Relaxed structures from a DFT study of these cases:
- dichlorobis(cyclopentadienyl)hafnium adsorbed on a full inhibitor layer of (dimethylamino)trimethylsilane (bound by SiMe3(NMe2) + H* → SiC3H9* + C2H7N; 2.8 per nm²) on amorphous SiO2 with 4.1 OH per nm²
- the reaction O-[C3H9Si]* + HfCp2Cl2 → O-Hf(C5H5)2Cl* + [C3H9Si]Cl (HfCp2Cl2 = dichlorobis(cyclopentadienyl)hafnium) at a full inhibitor layer of (dimethylamino)trimethylsilane (bound by SiMe3(NMe2) + H* → SiC3H9* + C2H7N; 2.8 per nm²) on amorphous SiO2 with 4.1 OH per nm²
- the reaction O-H* + HfCp2Cl2 → O-Hf(C5H5)2Cl* + HCl (HfCp2Cl2 = dichlorobis(cyclopentadienyl)hafnium) at a full inhibitor layer of (dimethylamino)trimethylsilane (bound by SiMe3(NMe2) + H* → SiC3H9* + C2H7N; 2.8 per nm²) on amorphous SiO2 with 4.1 OH per nm²
- the reaction O-H* + HfCp2Cl2 → O-Hf(C5H5)Cl2* + CpH (HfCp2Cl2 = dichlorobis(cyclopentadienyl)hafnium) at a full inhibitor layer of (dimethylamino)trimethylsilane (bound by SiMe3(NMe2) + H* → SiC3H9* + C2H7N; 2.8 per nm²) on amorphous SiO2 with 4.1 OH per nm²
- dichlorobis(cyclopentadienyl)hafnium adsorbed on a full inhibitor layer of (dimethylamino)trimethylsilane (bound by SiMe3(NMe2) + H* → SiC3H9* + C2H7N; 2.8 per nm²), less one molecule per cell, on amorphous SiO2 with 4.1 OH per nm²
- the reaction O-H* + HfCp2Cl2 → O-Hf(C5H5)2Cl* + HCl (HfCp2Cl2 = dichlorobis(cyclopentadienyl)hafnium) at a full inhibitor layer of (dimethylamino)trimethylsilane (bound by SiMe3(NMe2) + H* → SiC3H9* + C2H7N; 2.8 per nm²), less one molecule per cell, on amorphous SiO2 with 4.1 OH per nm²
- the reaction O-H* + HfCp2Cl2 → O-Hf(C5H5)Cl2* + CpH (HfCp2Cl2 = dichlorobis(cyclopentadienyl)hafnium) at a full inhibitor layer of (dimethylamino)trimethylsilane (bound by SiMe3(NMe2) + H* → SiC3H9* + C2H7N; 2.8 per nm²), less one molecule per cell, on amorphous SiO2 with 4.1 OH per nm²
- the reaction O-[C3H9Si]* + HfCp2Cl2 → O-Hf(C5H5)2Cl* + [C3H9Si]Cl (HfCp2Cl2 = dichlorobis(cyclopentadienyl)hafnium) at a full inhibitor layer of (dimethylamino)trimethylsilane (bound by SiMe3(NMe2) + H* → SiC3H9* + C2H7N; 2.8 per nm²), less one molecule per cell, on amorphous SiO2 with 4.1 OH per nm²

They can include metastable forms and reference structures, such as a clean host or a free molecule. Learned potentials proposed many of the starting structures, and made any amorphous part.

A slab (C9H36O60Si32), relaxed in r2SCAN+rVV10 with the first 34 atoms held:
137
Lattice="12.0481 0 0 -0.1842 12.0409 0 0 0 27.5" pbc="T T F"
H 6.495 8.504 6
H 1.397 2.37 6.221
H 5.891 4.253 6.189
H 11.44 11.547 6.235
O 0.269 11.591 6.618
O 0.771 2.226 6.933
O 8.161 3.645 7.092
H 10.633 4.226 7.212
Si 6.606 3.958 7.436
Si 6.571 8.685 7.449
Si 0.771 0.764 7.654
O 7.192 10.182 7.743
H 2.94 4.14 7.884
Si 9.444 3.98 8.027
O 5.941 2.668 8.148
O 7.549 7.546 8.092
O 5.076 8.57 8.086
O 2.237 0.405 8.21
O 6.488 5.182 8.481
O 9.145 0.083 8.704
O 11.695 0.874 8.784
O 9.067 5.368 8.81
O 3.884 10.753 8.875
O 9.703 2.679 8.951
Si 7.654 6.183 8.968
Si 7.948 10.878 9
Si 3.326 0.06 9.347
Si 10.2 1.178 9.301
Si 4.285 9.267 9.312
O 8.806 9.659 9.647
O 2.968 8.441 9.835
O 6.863 11.426 10.101
O 5.329 9.28 10.562
O 2.308 11.819 10.685
Si 3.012 4.303 9.329
O 3.031 5.898 9.463
O 4.471 1.162 9.661
Si 5.357 2.515 9.658
O 4.376 3.742 9.99
O 1.798 3.613 10.153
O 7.289 6.451 10.516
Si 2.857 7.023 10.578
O 6.541 2.634 10.765
O 10.341 1.096 10.906
Si 9.219 9.474 11.206
O 1.414 6.784 11.28
O 10.706 10 11.476
O 11.741 3.275 11.564
O 4.138 7.042 11.589
O 9.047 3.183 11.739
Si 1.31 3.328 11.674
O 9.01 7.958 11.7
Si 7.122 11.47 11.718
Si 10.456 2.369 11.916
Si 7.671 7.079 11.943
Si 4.972 8.41 11.922
Si 7.608 2.459 11.966
Si 1.997 0.298 12.13
O 7.905 0.875 12.075
O 8.214 10.366 12.086
O 1.974 1.933 12.209
O 0.311 11.836 12.365
O 6.413 7.967 12.529
O 1.72 4.586 12.647
Si 1.189 6.133 12.757
Si 11.39 10.629 12.801
O 5.927 11.203 12.783
O 3.992 9.262 12.881
O 7.985 5.954 13.049
O 2.748 11.632 13.254
O 10.69 1.863 13.421
O 7.098 2.87 13.448
O 11.736 6.13 13.367
O 0.21 9.393 13.382
O 1.953 7.223 13.709
O 10.285 11.288 13.806
Si 3.357 10.297 13.957
Si 1.143 8.498 14.362
Si 5.941 11.315 14.427
Si 10.227 0.725 14.475
H 4.286 3.505 14.584
Si 8.351 6.174 14.623
H 5.252 4.981 14.694
O 9.709 7.058 14.713
O 6.115 0.842 14.8
Si 7.288 1.943 14.783
H 6.64 7.577 14.824
O 8.696 1.143 14.855
Si 11.241 6.575 14.88
O 2.273 9.523 14.887
H 0.628 3.235 15.009
O 4.526 10.748 14.956
O 7.126 10.514 15.152
H 1.89 2.019 15.265
C 4.644 4.279 15.268
O 8.725 4.81 15.398
O 7.113 6.925 15.353
O 0.126 7.807 15.414
H 3.768 4.821 15.633
H 8.046 4.176 15.711
O 11.111 0.751 15.803
C 1.167 2.667 15.769
O 11.391 5.372 15.942
H 10.586 4.84 16.018
O 7.041 2.91 16.061
H 1.723 3.389 16.37
H 9.298 8.637 16.351
H 9.965 10.267 16.425
Si 5.598 3.549 16.689
H 4.394 1.381 16.833
Si 0.002 1.665 16.817
Si 7.521 10.305 16.776
C 9.226 9.593 16.865
H 10.081 3.116 17.224
H 6.231 8.206 17.153
H 1.412 11.877 17.286
H 8.474 0.573 17.352
H 5.232 9.642 17.431
C 4.616 2.204 17.516
H 6.707 5.627 17.457
H 6.725 0.42 17.56
C 6.23 9.216 17.562
C 7.494 11.942 17.673
C 10.893 2.714 17.837
C 0.935 0.466 17.887
H 3.663 2.619 17.854
C 6.141 4.821 17.925
H 9.503 9.438 17.912
H 11.405 3.557 18.305
H 5.127 1.801 18.392
H 5.272 5.271 18.412
H 0.066 11.851 18.429
H 1.553 0.985 18.624
H 10.428 2.117 18.625
H 6.419 9.141 18.636
H 6.76 4.366 18.702
H 7.632 11.748 18.741

A slab (C19Cl2H46HfO60Si32), relaxed in r2SCAN+rVV10 with the first 34 atoms held:
160
Lattice="12.0481 0 0 -0.1842 12.0409 0 0 0 30" pbc="T T F"
H 6.495 8.504 6
H 1.397 2.37 6.221
H 5.891 4.253 6.189
H 11.44 11.547 6.235
O 0.269 11.591 6.618
O 0.771 2.226 6.933
O 8.161 3.645 7.092
H 10.633 4.226 7.212
Si 6.606 3.958 7.436
Si 6.571 8.685 7.449
Si 0.771 0.764 7.654
O 7.192 10.182 7.744
H 2.94 4.14 7.884
Si 9.444 3.98 8.027
O 5.941 2.668 8.148
O 7.549 7.546 8.092
O 5.076 8.57 8.086
O 2.237 0.405 8.21
O 6.488 5.182 8.481
O 9.145 0.083 8.704
O 11.695 0.874 8.784
O 9.067 5.368 8.81
O 3.884 10.753 8.875
O 9.703 2.679 8.951
Si 7.654 6.183 8.968
Si 7.948 10.878 9.001
Si 3.326 0.06 9.346
Si 10.2 1.178 9.301
Si 4.285 9.267 9.312
O 8.806 9.659 9.647
O 2.968 8.441 9.835
O 6.863 11.426 10.101
O 5.329 9.28 10.562
O 2.308 11.819 10.685
Si 2.996 4.326 9.337
O 2.968 5.915 9.524
O 4.466 1.17 9.664
Si 5.351 2.527 9.66
O 4.367 3.758 9.98
O 1.78 3.637 10.16
O 7.352 6.453 10.534
Si 2.812 7.047 10.641
O 6.532 2.651 10.778
O 10.37 1.114 10.901
Si 9.25 9.507 11.192
O 1.398 6.782 11.425
O 10.736 10.075 11.369
O 11.768 3.306 11.632
O 4.121 7.069 11.623
O 9.071 3.203 11.689
Si 1.339 3.37 11.697
O 9.072 7.997 11.707
Si 7.144 11.486 11.708
Si 10.471 2.387 11.911
Si 7.638 2.476 11.948
Si 5.001 8.413 11.931
O 7.933 0.89 12.049
Si 7.747 7.093 11.96
Si 2.032 0.36 12.113
O 8.24 10.386 12.081
O 2.041 1.985 12.196
O 0.33 11.945 12.357
O 6.444 7.938 12.524
O 1.794 4.594 12.691
Si 11.451 10.675 12.688
O 5.947 11.22 12.765
Si 1.268 6.124 12.942
O 4.051 9.305 12.892
O 8.166 6.011 13.073
O 0.376 9.451 13.119
O 2.821 11.724 13.211
O 10.649 1.839 13.406
O 7.199 2.881 13.452
O 10.315 11.229 13.721
O 2.033 7.32 13.759
O -0.07 5.959 13.882
Si 3.414 10.391 13.915
Si 1.209 8.646 14.247
H 4.559 3.389 14.261
Si 10.247 0.65 14.423
H 5.424 4.92 14.428
Si 5.967 11.347 14.404
Si 8.534 6.083 14.666
O 6.168 0.872 14.752
Si 7.366 1.942 14.78
H 6.662 7.272 14.844
O 2.286 9.684 14.832
O 8.738 1.071 14.889
H 1.55 2.242 14.949
H 0.182 3.357 14.887
O 9.857 6.988 14.936
C 4.788 4.204 14.953
O 4.542 10.835 14.956
O 7.102 10.492 15.141
H 3.849 4.702 15.201
Si 11.419 6.733 15.249
O 8.929 4.655 15.29
O 0.109 8.185 15.312
O 7.252 6.757 15.404
C 0.87 2.842 15.562
O 11.212 0.613 15.696
H 8.251 4.115 15.735
O 7.087 2.883 16.07
H 1.471 3.61 16.051
H 9.269 8.855 16.413
Si 5.58 3.547 16.504
H 4.305 1.406 16.56
Si 11.943 1.714 16.69
O 11.697 6.14 16.744
H 9.709 10.547 16.723
Si 7.283 10.244 16.793
Cl 2.875 6.559 16.896
H 1.961 9.402 17.025
C 9.039 9.734 17.018
H 6.26 7.981 17.073
H 5.036 9.262 17.114
H 1.738 0.171 17.232
C 4.454 2.253 17.232
H 9.611 2.102 17.335
H 10.476 3.63 17.334
H 11.361 9.166 17.28
H 7.813 0.6 17.432
H 3.475 2.717 17.391
H 6.675 5.565 17.404
C 6.052 8.993 17.414
H 6.116 0.133 17.583
C 10.558 2.575 17.604
H 10.176 6.174 17.576
C 6.958 11.83 17.719
C 0.984 0.709 17.814
C 5.98 4.82 17.786
C 1.428 9.137 17.922
H 1.023 3.591 18.01
H 5.077 5.353 18.092
C 0.037 9.006 18.056
H 9.234 9.491 18.064
H 4.803 1.88 18.197
Hf 0.942 6.702 18.307
H 0.204 12.004 18.347
Cl 9.14 6.348 18.385
H 6.084 8.986 18.509
H 1.506 1.314 18.557
H 10.665 2.495 18.687
H 6.428 4.35 18.666
C 1.056 4.257 18.85
H 7.101 11.645 18.788
H 3.236 4.62 19.078
C 2.022 8.824 19.171
H 10.955 4.572 19.356
C 2.227 4.808 19.407
C 11.805 8.603 19.388
H 3.082 8.811 19.377
C -0.055 4.781 19.549
H 10.826 8.408 19.799
C 0.988 8.533 20.08
C 1.846 5.689 20.44
C 0.431 5.664 20.533
H 2.519 6.271 21.051
H 1.116 8.266 21.117
H 11.871 6.221 21.229

A slab (C19ClH45HfO60Si32), relaxed in r2SCAN+rVV10 with the first 34 atoms held:
158
Lattice="12.0481 0 0 -0.1842 12.0409 0 0 0 30" pbc="T T F"
H 6.495 8.504 6
H 1.397 2.37 6.221
H 5.891 4.253 6.189
H 11.44 11.547 6.235
O 0.269 11.591 6.618
O 0.771 2.226 6.933
O 8.161 3.645 7.092
H 10.633 4.226 7.212
Si 6.606 3.958 7.436
Si 6.571 8.685 7.449
Si 0.771 0.764 7.654
O 7.192 10.182 7.744
H 2.94 4.14 7.884
Si 9.444 3.98 8.027
O 5.941 2.668 8.148
O 7.549 7.546 8.092
O 5.076 8.57 8.086
O 2.237 0.405 8.21
O 6.488 5.182 8.481
O 9.145 0.083 8.704
O 11.695 0.874 8.784
O 9.067 5.368 8.81
O 3.884 10.753 8.875
O 9.703 2.679 8.951
Si 7.654 6.183 8.968
Si 7.948 10.878 9.001
Si 3.326 0.06 9.346
Si 10.2 1.178 9.301
Si 4.285 9.267 9.312
O 8.806 9.659 9.647
O 2.968 8.441 9.835
O 6.863 11.426 10.101
O 5.329 9.28 10.562
O 2.308 11.819 10.685
Si 2.995 4.326 9.338
O 2.97 5.915 9.526
O 4.467 1.17 9.665
Si 5.353 2.527 9.662
O 4.367 3.756 9.98
O 1.778 3.64 10.162
O 7.344 6.454 10.533
Si 2.813 7.048 10.643
O 6.532 2.652 10.786
O 10.365 1.11 10.901
Si 9.25 9.5 11.191
O 1.402 6.788 11.43
O 10.743 10.053 11.355
O 11.767 3.297 11.636
O 4.122 7.071 11.624
O 9.074 3.196 11.701
Si 1.337 3.37 11.699
O 9.064 7.991 11.709
Si 7.146 11.481 11.709
Si 10.474 2.375 11.919
Si 4.997 8.418 11.932
O 7.934 0.886 12.047
Si 7.64 2.471 11.955
Si 7.736 7.093 11.96
Si 2.026 0.365 12.108
O 8.247 10.386 12.081
O 2.045 1.988 12.198
O 0.318 11.959 12.327
O 6.44 7.947 12.525
O 1.788 4.593 12.695
Si 11.474 10.663 12.659
O 5.952 11.217 12.769
Si 1.262 6.123 12.941
O 4.045 9.312 12.89
O 8.134 6.006 13.076
O 0.446 9.466 13.055
O 2.8 11.723 13.215
O 10.657 1.816 13.41
O 7.209 2.858 13.468
O 10.342 11.195 13.709
O 11.951 5.978 13.845
O 2.035 7.302 13.78
Si 3.401 10.393 13.914
Si 1.214 8.649 14.223
Si 10.268 0.612 14.416
H 4.554 3.503 14.405
Si 5.96 11.333 14.409
H 5.573 4.942 14.479
Si 8.523 6.1 14.663
O 6.183 0.852 14.779
Si 7.392 1.909 14.788
O 2.288 9.673 14.837
O 8.752 1.018 14.878
O 9.837 7.016 14.903
H 6.672 7.315 14.864
H 1.498 2.265 15.03
H 0.159 3.417 15.016
O 4.524 10.849 14.953
C 4.9 4.309 15.059
Si 11.4 6.759 15.215
O 0.061 8.229 15.242
O 7.066 10.441 15.151
O 8.929 4.687 15.311
H 4.029 4.903 15.342
O 7.255 6.786 15.418
O 11.232 0.566 15.689
C 0.827 2.849 15.669
H 8.26 4.094 15.697
O 7.157 2.854 16.084
H 1.444 3.571 16.208
H 9.093 8.638 16.55
H 4.318 1.536 16.645
Si 5.707 3.597 16.577
Si 11.884 1.672 16.732
O 11.73 6.172 16.681
Si 7.161 10.153 16.803
H 9.583 10.328 16.757
H 5.941 7.963 16.952
H 1.96 9.323 17.022
H 4.847 9.344 17.121
C 8.882 9.559 17.095
H 10.243 3.476 17.243
Cl 2.876 6.391 17.237
H 11.343 9.23 17.154
H 1.699 0.179 17.337
C 4.539 2.357 17.33
H 9.526 1.875 17.366
C 5.842 8.965 17.366
H 7.783 0.484 17.46
H 3.595 2.874 17.535
H 6.944 5.552 17.479
H 6.064 0.097 17.566
C 10.421 2.457 17.595
C 6.885 11.747 17.731
C 0.925 0.712 17.894
C 6.243 4.815 17.872
C 1.372 9.113 17.899
C -0.03 9.06 17.969
H 0.59 3.649 18.085
H 9.058 9.39 18.159
H 4.905 1.942 18.271
H 5.378 5.357 18.261
Hf 0.748 6.713 18.327
H 0.161 12.009 18.447
H 5.9 8.873 18.456
H 1.421 1.36 18.62
H 10.533 2.476 18.679
H 6.719 4.282 18.7
H 6.991 11.559 18.804
C 0.566 4.307 18.93
H 10.456 4.833 19.102
C 1.888 8.822 19.188
C 11.657 8.71 19.295
H 2.935 8.764 19.447
H 2.717 4.481 19.451
C 11.468 4.948 19.457
C 1.693 4.761 19.642
H 10.653 8.591 19.672
C 0.802 8.607 20.052
C 11.894 5.799 20.497
C 1.255 5.691 20.607
H 11.257 6.431 21.097
H 0.864 8.364 21.101
H 1.885 6.22 21.304

A slab (C9H36O60Si32), relaxed in r2SCAN+rVV10 with the first 34 atoms held:
137
Lattice="12.0481 0 0 -0.1842 12.0409 0 0 0 27.5" pbc="T T F"
H 6.495 8.504 6
H 1.397 2.37 6.221
H 5.891 4.253 6.189
H 11.44 11.547 6.235
O 0.269 11.591 6.618
O 0.771 2.226 6.933
O 8.161 3.645 7.092
H 10.633 4.226 7.212
Si 6.606 3.958 7.436
Si 6.571 8.685 7.449
Si 0.771 0.764 7.654
O 7.192 10.182 7.743
H 2.94 4.14 7.884
Si 9.444 3.98 8.027
O 5.941 2.668 8.148
O 7.549 7.546 8.092
O 5.076 8.57 8.086
O 2.237 0.405 8.21
O 6.488 5.182 8.481
O 9.145 0.083 8.704
O 11.695 0.874 8.784
O 9.067 5.368 8.81
O 3.884 10.753 8.875
O 9.703 2.679 8.951
Si 7.654 6.183 8.968
Si 7.948 10.878 9
Si 3.326 0.06 9.347
Si 10.2 1.178 9.301
Si 4.285 9.267 9.312
O 8.806 9.659 9.647
O 2.968 8.441 9.835
O 6.863 11.426 10.101
O 5.329 9.28 10.562
O 2.308 11.819 10.685
Si 3.024 4.303 9.328
O 3.056 5.898 9.451
O 4.474 1.16 9.663
Si 5.363 2.511 9.658
O 4.383 3.737 9.996
O 1.805 3.621 10.152
O 7.311 6.461 10.519
Si 2.866 7.019 10.568
O 6.562 2.628 10.756
O 10.329 1.073 10.904
O 1.416 6.765 11.249
Si 9.199 9.483 11.219
O 10.673 10.036 11.514
O 11.747 3.244 11.552
O 4.137 7.039 11.588
Si 1.318 3.321 11.67
O 9.018 7.967 11.725
Si 7.098 11.477 11.715
O 9.064 3.164 11.813
Si 10.479 2.324 11.919
Si 4.976 8.405 11.924
Si 7.595 2.442 11.983
Si 7.671 7.092 11.958
Si 1.993 0.291 12.131
O 7.916 0.869 12.081
O 8.171 10.357 12.093
O 1.984 1.928 12.202
O 0.3 11.847 12.373
O 6.413 7.969 12.52
O 1.703 4.581 12.647
Si 1.178 6.133 12.729
O 5.861 11.272 12.736
Si 11.366 10.658 12.838
O 3.991 9.259 12.877
O 7.978 5.949 13.039
O 11.715 6.142 13.318
O 2.729 11.614 13.258
O 10.708 1.851 13.433
O 7.06 2.882 13.446
O 0.174 9.417 13.428
H 9.389 3.845 13.606
O 1.927 7.231 13.681
O 10.285 11.328 13.862
Si 3.356 10.283 13.958
Si 1.123 8.492 14.365
Si 5.919 11.354 14.384
Si 10.193 0.765 14.526
O 9.4 4.252 14.481
Si 8.617 5.69 14.502
H 4.152 3.493 14.702
O 6.097 0.868 14.803
Si 7.251 1.996 14.821
O 8.663 1.197 14.869
Si 11.307 6.485 14.887
O 9.725 6.828 14.851
O 2.272 9.5 14.885
O 4.524 10.761 14.948
H 2.02 1.521 14.995
H 0.95 2.929 15.044
H 5.02 5 15.033
O 7.153 10.547 14.991
O 0.117 7.772 15.415
C 4.447 4.19 15.491
H 9.652 9.113 15.617
C 1.471 2.192 15.661
H 11.154 4.464 15.672
O 7.521 5.658 15.677
O 11.009 0.869 15.888
H 3.533 4.625 15.903
O 11.679 5.251 15.867
H 7.36 4.742 15.958
O 6.94 2.941 16.097
H 2.209 2.737 16.25
H 6.605 7.761 16.266
C 9.37 9.631 16.532
Si 7.562 10.039 16.534
H 9.983 10.53 16.615
H 1.169 11.079 16.558
H 4.358 1.114 16.786
Si 0.303 1.267 16.772
Si 5.456 3.358 16.815
H 5.426 8.894 16.947
C 6.477 8.593 16.959
H 9.62 8.975 17.37
C 0.883 11.73 17.387
H 7.966 0.296 17.469
C 4.612 1.865 17.534
C 7.219 11.434 17.722
H 6.157 11.683 17.735
H 11.413 3.297 17.863
H 6.298 5.465 17.851
H 3.688 2.188 18.023
H 6.709 8.222 17.961
H 0.196 11.172 18.028
H 1.788 11.937 17.965
C 11.784 2.324 18.192
C 5.879 4.521 18.201
H 5.236 1.401 18.3
H 10.986 1.828 18.75
H 7.501 11.14 18.737
H 4.972 4.75 18.767
H 0.561 2.508 18.885
H 6.591 4.062 18.891

A slab (C19Cl2H46HfO60Si32), relaxed in r2SCAN+rVV10 with the first 34 atoms held:
160
Lattice="12.0481 0 0 -0.1842 12.0409 0 0 0 30" pbc="T T F"
H 6.495 8.504 6
H 1.397 2.37 6.221
H 5.891 4.253 6.189
H 11.44 11.547 6.236
O 0.269 11.591 6.618
O 0.771 2.226 6.933
O 8.161 3.645 7.092
H 10.633 4.226 7.212
Si 6.606 3.958 7.436
Si 6.571 8.685 7.449
Si 0.771 0.764 7.654
O 7.192 10.182 7.744
H 2.94 4.14 7.884
Si 9.444 3.98 8.027
O 5.941 2.668 8.148
O 7.549 7.546 8.092
O 5.076 8.57 8.086
O 2.237 0.405 8.21
O 6.488 5.182 8.481
O 9.145 0.083 8.704
O 11.695 0.874 8.784
O 9.067 5.368 8.81
O 3.884 10.753 8.875
O 9.703 2.679 8.951
Si 7.654 6.183 8.968
Si 7.948 10.878 9.001
Si 3.326 0.06 9.346
Si 10.2 1.178 9.301
Si 4.285 9.267 9.312
O 8.806 9.659 9.647
O 2.968 8.441 9.835
O 6.863 11.426 10.101
O 5.329 9.28 10.562
O 2.308 11.819 10.685
Si 3.016 4.317 9.329
O 3.021 5.907 9.508
O 4.47 1.163 9.66
Si 5.361 2.514 9.666
O 4.375 3.743 9.988
O 1.782 3.636 10.129
O 7.328 6.446 10.529
Si 2.839 7.042 10.614
O 6.523 2.619 10.806
O 10.345 1.097 10.9
Si 9.207 9.466 11.205
O 1.397 6.808 11.337
O 10.685 10.028 11.429
O 11.723 3.327 11.534
Si 1.296 3.362 11.649
O 4.107 7.077 11.638
O 9.041 3.173 11.734
O 9.037 7.954 11.724
Si 7.122 11.464 11.722
Si 10.462 2.378 11.887
Si 4.979 8.431 11.94
Si 7.611 2.432 11.996
Si 7.693 7.074 11.972
Si 1.955 0.349 12.086
O 7.94 0.855 12.069
O 8.202 10.347 12.096
O 1.963 1.974 12.174
O 0.252 11.924 12.24
O 6.424 7.963 12.502
O 1.732 4.594 12.643
Si 11.41 10.678 12.712
Si 1.193 6.127 12.81
O 5.929 11.22 12.79
O 4.003 9.326 12.884
O 8.03 5.953 13.072
O 0.324 9.465 13.195
O 2.644 11.669 13.23
O 10.761 1.891 13.387
O 7.15 2.797 13.507
O 11.776 6.035 13.52
O 1.924 7.246 13.761
O 10.372 11.299 13.803
Si 3.311 10.372 13.919
H 10.279 3.991 14.122
Si 1.121 8.585 14.283
Si 5.922 11.262 14.441
Si 10.386 0.752 14.477
Si 8.686 5.601 14.515
O 9.444 4.164 14.561
H 4.43 3.058 14.671
H 5.894 7.227 14.773
O 6.359 0.731 14.89
O 8.873 1.118 14.932
Si 7.46 1.903 14.854
O 9.738 6.782 14.925
O 2.253 9.57 14.866
O 4.411 10.949 14.916
H 5.121 4.654 14.988
Si 11.338 6.578 15.027
H 4.372 8.035 15.175
O 6.833 10.175 15.198
O -0.002 8.034 15.306
C 4.595 3.813 15.445
C 5.334 7.711 15.571
O 11.394 0.857 15.713
O 7.551 5.491 15.656
H 3.61 4.146 15.772
H 7.447 4.56 15.93
O 7.141 2.817 16.155
O 11.787 5.624 16.232
H 2.471 7.214 16.198
H 5.139 6.948 16.328
Si 6.288 9.09 16.373
H 10.807 9.856 16.385
H 8.546 8.065 16.604
H 4.553 0.819 16.779
Si 5.602 3.081 16.827
H 9.339 10.739 16.78
H 1.489 11.146 16.811
C 10.371 10.562 17.096
Si 11.503 0.119 17.201
Cl 1.605 3.381 17.242
C 2.34 7.083 17.259
C 7.759 8.418 17.268
H 4.255 10.239 17.314
C 4.887 1.526 17.537
H 1.836 0.69 17.576
H 10.662 7.315 17.608
C 1.06 11.815 17.561
H 3.757 5.427 17.662
C 5.227 9.905 17.675
H 8.578 5.809 17.781
H 0.784 8.574 17.811
H 7.418 7.577 17.877
H 8.183 9.158 17.946
H 6.21 5.25 17.956
Hf 0.664 5.433 17.986
C 3.034 6.129 18.038
H 9.672 1.462 18.13
H 9.812 4.654 18.145
C 1.462 7.789 18.112
H 10.329 10.07 18.072
H 5.734 10.756 18.133
H 5.617 1.025 18.177
H 4.027 1.788 18.159
C 5.966 4.229 18.254
C 10.694 1.233 18.447
C 9.398 5.611 18.484
C 10.337 6.783 18.491
H 5.058 9.166 18.466
H 1.17 11.333 18.537
H 11.237 2.171 18.56
H 6.825 3.821 18.791
H 5.133 4.261 18.959
H 10.642 0.762 19.432
C 2.593 6.246 19.375
C 1.622 7.268 19.42
C 10.29 7.355 19.727
C 8.932 5.547 19.892
Cl -0.049 4.372 20.013
H 10.778 8.28 20.007
H 2.896 5.625 20.203
H 8.304 4.761 20.284
H 1.073 7.568 20.299
C 9.451 6.577 20.599
H 9.289 6.779 21.648

A slab (C14Cl2H40HfO60Si32), relaxed in r2SCAN+rVV10 with the first 34 atoms held:
149
Lattice="12.0481 0 0 -0.1842 12.0409 0 0 0 30" pbc="T T F"
H 6.495 8.504 6
H 1.397 2.37 6.221
H 5.891 4.253 6.189
H 11.44 11.547 6.235
O 0.269 11.591 6.618
O 0.771 2.226 6.933
O 8.161 3.645 7.092
H 10.633 4.226 7.212
Si 6.606 3.958 7.436
Si 6.571 8.685 7.449
Si 0.771 0.764 7.654
O 7.192 10.182 7.744
H 2.94 4.14 7.884
Si 9.444 3.98 8.027
O 5.941 2.668 8.148
O 7.549 7.546 8.092
O 5.076 8.57 8.086
O 2.237 0.405 8.21
O 6.488 5.182 8.481
O 9.145 0.083 8.704
O 11.695 0.874 8.784
O 9.067 5.368 8.81
O 3.884 10.753 8.875
O 9.703 2.679 8.951
Si 7.654 6.183 8.968
Si 7.948 10.878 9.001
Si 3.326 0.06 9.346
Si 10.2 1.178 9.301
Si 4.285 9.267 9.312
O 8.806 9.659 9.647
O 2.968 8.441 9.835
O 6.863 11.426 10.101
O 5.329 9.28 10.562
O 2.308 11.819 10.685
Si 3.023 4.316 9.327
O 3.053 5.908 9.487
O 4.472 1.159 9.659
Si 5.363 2.51 9.666
O 4.375 3.735 9.992
O 1.783 3.652 10.131
O 7.314 6.46 10.52
Si 2.857 7.035 10.595
O 6.523 2.611 10.806
O 10.333 1.093 10.902
Si 9.198 9.465 11.209
O 1.406 6.798 11.292
O 10.671 10.042 11.438
O 11.719 3.307 11.52
Si 1.291 3.359 11.645
O 4.113 7.071 11.632
O 9.029 7.952 11.729
Si 7.112 11.46 11.725
O 9.029 3.167 11.754
Si 10.452 2.373 11.887
Si 4.978 8.429 11.941
Si 7.597 2.423 12.009
Si 7.682 7.07 11.967
Si 1.961 0.351 12.089
O 7.936 0.848 12.074
O 8.188 10.34 12.1
O 1.976 1.979 12.173
O 0.248 11.95 12.234
O 6.419 7.959 12.515
O 1.7 4.595 12.644
Si 11.41 10.702 12.707
Si 1.17 6.135 12.759
O 5.921 11.221 12.799
O 3.996 9.316 12.884
O 8.004 5.913 13.03
O 0.349 9.497 13.161
O 2.643 11.661 13.237
O 10.747 1.907 13.397
O 11.714 6.093 13.382
O 7.107 2.776 13.513
O 1.892 7.234 13.737
O 10.383 11.317 13.815
Si 3.309 10.359 13.926
H 10.167 3.899 14.109
Si 1.109 8.585 14.249
Si 10.362 0.768 14.488
Si 8.625 5.576 14.492
Si 5.924 11.24 14.454
O 9.376 4.141 14.596
O 6.339 0.708 14.926
O 8.843 1.121 14.925
Si 7.421 1.901 14.873
H 4.224 2.942 14.907
Si 11.285 6.602 14.893
O 9.689 6.764 14.856
H 5.709 7.216 14.868
O 2.244 9.549 14.865
O 4.414 10.911 14.933
H 4.878 4.573 15.12
O -0.062 8.044 15.229
O 6.861 10.148 15.174
H 4.308 8.163 15.402
C 4.449 3.716 15.646
O 7.464 5.51 15.602
O 11.347 0.899 15.74
C 5.273 7.758 15.706
H 7.415 4.614 15.977
O 11.81 5.587 16.032
H 3.5 4.024 16.092
O 7.108 2.819 16.169
H 8.739 8.194 16.435
Si 6.404 9.07 16.395
H 10.718 9.895 16.351
H 5.087 7.019 16.492
H 2.297 7.502 16.711
H 9.281 10.792 16.818
Si 5.623 3.083 16.942
H 1.4 11.041 16.852
H 4.742 0.764 17.024
C 7.924 8.313 17.146
C 10.32 10.589 17.094
Si 11.47 0.131 17.214
H 1.832 0.676 17.344
H 7.68 7.32 17.529
H 4.53 10.346 17.466
C 1.039 11.829 17.518
C 1.879 7.288 17.683
H 0 8.487 17.715
C 5.011 1.531 17.75
C 5.509 9.97 17.762
H 6.151 5.35 17.853
Hf 0.291 5.395 17.887
Cl 1.495 3.378 17.978
H 8.279 8.921 17.978
H 10.299 10.078 18.06
H 6.099 10.807 18.143
H 9.622 1.383 18.23
C 0.673 7.809 18.218
H 4.119 1.763 18.34
C 5.992 4.349 18.259
H 5.757 1.116 18.431
C 10.661 1.187 18.511
H 3.353 5.852 18.524
H 1.213 11.501 18.546
H 11.154 2.146 18.65
C 2.445 6.422 18.645
H 5.366 9.271 18.592
H 6.891 4.07 18.815
Cl 10.285 4.968 18.934
H 5.167 4.392 18.974
H 10.653 0.671 19.475
C 0.504 7.267 19.515
C 1.592 6.403 19.776
H 11.716 7.451 20.173
H 1.733 5.807 20.665
